Relaxed crystal structures

SrCrN2 (P21/c), relaxed in PBE0:
{"group": "P2_1/c", "cell": {"a": 6.024, "b": 7.5, "c": 5.705, "beta": 112.31}, "sites": [["Sr", "4e", 0.1577, 0.0828, 0.3169], ["Cr", "4e", 0.3931, 0.6425, 0.4157], ["N", "4e", 0.2819, 0.7021, 0.0844], ["N", "4e", 0.2795, 0.0865, 0.9314]]}
